Relaxed structures from a DFT study of W on Mo's site in free-standing monolayer 2H-MoS2

They can include metastable forms and reference structures, such as a clean host or a free molecule. Learned potentials proposed many of the starting structures, and made any amorphous part.

A slab (Mo80S162W), relaxed in r2SCAN+rVV10:
243
Lattice="28.5506 0 0 -14.2753 24.7256 0 0 0 19" pbc="T T F"
S 0 1.828 7.944
S 3.175 1.833 7.942
S 6.346 1.831 7.943
S 9.517 1.831 7.944
S 12.689 1.831 7.944
S 15.861 1.831 7.944
S 19.034 1.831 7.944
S 22.206 1.831 7.945
S 25.375 1.833 7.944
S -1.587 4.577 7.944
S 1.586 4.577 7.944
S 4.759 4.58 7.943
S 7.931 4.579 7.944
S 11.103 4.579 7.944
S 14.275 4.579 7.944
S 17.448 4.579 7.944
S 20.62 4.579 7.944
S 23.792 4.579 7.944
S -3.172 7.326 7.944
S 0 7.325 7.944
S 3.172 7.326 7.944
S 6.345 7.326 7.944
S 9.517 7.326 7.944
S 12.689 7.326 7.944
S 15.861 7.326 7.944
S 19.034 7.326 7.944
S 22.206 7.326 7.944
S -4.758 10.073 7.944
S -1.586 10.073 7.944
S 1.586 10.073 7.944
S 4.758 10.073 7.944
S 7.931 10.073 7.944
S 11.103 10.073 7.944
S 14.275 10.073 7.944
S 17.448 10.073 7.944
S 20.62 10.073 7.944
S -6.345 12.821 7.944
S -3.172 12.821 7.944
S 0 12.821 7.944
S 3.172 12.821 7.944
S 6.345 12.821 7.944
S 9.517 12.821 7.944
S 12.689 12.821 7.944
S 15.861 12.821 7.944
S 19.034 12.821 7.944
S -7.931 15.568 7.944
S -4.758 15.568 7.944
S -1.586 15.568 7.944
S 1.586 15.568 7.944
S 4.758 15.568 7.944
S 7.931 15.568 7.944
S 11.103 15.568 7.944
S 14.275 15.568 7.944
S 17.448 15.568 7.944
S -9.517 18.315 7.944
S -6.345 18.315 7.944
S -3.172 18.315 7.944
S 0 18.315 7.944
S 3.172 18.315 7.944
S 6.345 18.315 7.944
S 9.517 18.316 7.944
S 12.688 18.315 7.944
S 15.862 18.314 7.944
S -11.105 21.063 7.944
S -7.932 21.063 7.944
S -4.758 21.062 7.944
S -1.586 21.062 7.944
S 1.586 21.062 7.944
S 4.759 21.063 7.944
S 7.932 21.064 7.945
S 11.105 21.064 7.945
S 14.275 21.059 7.943
S -12.694 23.812 7.944
S -9.519 23.811 7.943
S -6.345 23.81 7.944
S -3.172 23.81 7.944
S 0 23.81 7.944
S 3.172 23.81 7.944
S 6.345 23.81 7.945
S 9.519 23.811 7.945
S 12.692 23.812 7.945
W -0.001 0 9.5
Mo 3.174 0.004 9.499
Mo 6.344 0 9.499
Mo 9.517 0 9.5
Mo 12.689 0 9.5
Mo 15.861 0 9.5
Mo 19.034 0 9.5
Mo 22.207 0 9.501
Mo 25.377 0.004 9.501
Mo 1.591 2.747 9.5
Mo 4.76 2.748 9.499
Mo 7.931 2.747 9.5
Mo 11.103 2.747 9.5
Mo 14.275 2.747 9.5
Mo 17.448 2.747 9.5
Mo 20.62 2.747 9.5
Mo 23.791 2.748 9.5
Mo 26.961 2.746 9.5
Mo -3.172 5.494 9.5
Mo 0 5.493 9.5
Mo 3.172 5.494 9.5
Mo 6.344 5.495 9.5
Mo 9.517 5.495 9.5
Mo 12.689 5.495 9.5
Mo 15.861 5.495 9.5
Mo 19.034 5.495 9.5
Mo 22.206 5.495 9.5
Mo -4.758 8.242 9.5
Mo -1.586 8.242 9.5
Mo 1.586 8.242 9.5
Mo 4.758 8.242 9.5
Mo 7.931 8.242 9.5
Mo 11.103 8.242 9.5
Mo 14.275 8.242 9.5
Mo 17.448 8.242 9.5
Mo 20.62 8.242 9.5
Mo -6.345 10.989 9.5
Mo -3.172 10.989 9.5
Mo 0 10.989 9.5
Mo 3.172 10.989 9.5
Mo 6.345 10.989 9.5
Mo 9.517 10.989 9.5
Mo 12.689 10.989 9.5
Mo 15.861 10.989 9.5
Mo 19.034 10.989 9.5
Mo -7.931 13.736 9.5
Mo -4.758 13.736 9.5
Mo -1.586 13.736 9.5
Mo 1.586 13.736 9.5
Mo 4.758 13.736 9.5
Mo 7.931 13.736 9.5
Mo 11.103 13.736 9.5
Mo 14.275 13.736 9.5
Mo 17.448 13.736 9.5
Mo -9.517 16.484 9.5
Mo -6.345 16.484 9.5
Mo -3.172 16.484 9.5
Mo 0 16.484 9.5
Mo 3.172 16.484 9.5
Mo 6.345 16.484 9.5
Mo 9.517 16.484 9.5
Mo 12.689 16.483 9.5
Mo 15.861 16.483 9.5
Mo -11.103 19.231 9.5
Mo -7.931 19.231 9.499
Mo -4.758 19.231 9.5
Mo -1.586 19.231 9.5
Mo 1.586 19.231 9.5
Mo 4.758 19.231 9.5
Mo 7.931 19.231 9.5
Mo 11.103 19.232 9.5
Mo 14.275 19.229 9.5
Mo -9.519 21.979 9.499
Mo -6.345 21.978 9.5
Mo -3.172 21.978 9.5
Mo 0 21.978 9.5
Mo 3.172 21.978 9.5
Mo 6.345 21.979 9.5
Mo 9.519 21.98 9.501
Mo 12.693 21.975 9.501
Mo 15.858 21.975 9.5
S 0 1.828 11.056
S 3.176 1.833 11.056
S 6.345 1.831 11.055
S 9.517 1.831 11.055
S 12.689 1.831 11.055
S 15.861 1.831 11.055
S 19.034 1.831 11.056
S 22.205 1.832 11.056
S 25.375 1.834 11.058
S -1.587 4.577 11.056
S 1.586 4.577 11.056
S 4.759 4.579 11.056
S 7.931 4.579 11.055
S 11.103 4.579 11.055
S 14.275 4.579 11.055
S 17.448 4.579 11.055
S 20.62 4.579 11.056
S 23.792 4.58 11.056
S -3.172 7.326 11.055
S 0 7.325 11.055
S 3.172 7.326 11.055
S 6.344 7.326 11.055
S 9.517 7.326 11.055
S 12.689 7.326 11.055
S 15.861 7.326 11.055
S 19.034 7.326 11.055
S 22.206 7.326 11.055
S -4.758 10.073 11.055
S -1.586 10.073 11.055
S 1.586 10.073 11.055
S 4.758 10.073 11.055
S 7.931 10.073 11.055
S 11.103 10.073 11.055
S 14.275 10.073 11.055
S 17.448 10.073 11.055
S 20.62 10.073 11.055
S -6.345 12.821 11.055
S -3.172 12.821 11.055
S 0 12.821 11.055
S 3.172 12.821 11.055
S 6.345 12.821 11.055
S 9.517 12.821 11.055
S 12.689 12.821 11.055
S 15.861 12.821 11.055
S 19.034 12.821 11.055
S -7.931 15.568 11.055
S -4.758 15.568 11.055
S -1.586 15.568 11.055
S 1.586 15.568 11.055
S 4.758 15.568 11.055
S 7.931 15.568 11.055
S 11.103 15.568 11.055
S 14.275 15.568 11.055
S 17.448 15.568 11.055
S -9.517 18.315 11.055
S -6.345 18.315 11.055
S -3.172 18.315 11.055
S 0 18.315 11.055
S 3.172 18.315 11.055
S 6.345 18.315 11.055
S 9.517 18.315 11.056
S 12.689 18.314 11.056
S 15.862 18.314 11.055
S -11.105 21.063 11.055
S -7.932 21.063 11.055
S -4.758 21.062 11.055
S -1.586 21.062 11.055
S 1.586 21.062 11.055
S 4.758 21.063 11.055
S 7.932 21.063 11.056
S 11.105 21.063 11.057
S 14.276 21.059 11.058
S -12.693 23.812 11.055
S -9.519 23.811 11.056
S -6.345 23.81 11.055
S -3.172 23.81 11.055
S 0 23.81 11.055
S 3.172 23.81 11.055
S 6.344 23.81 11.056
S 9.518 23.811 11.057
S 12.693 23.812 11.057
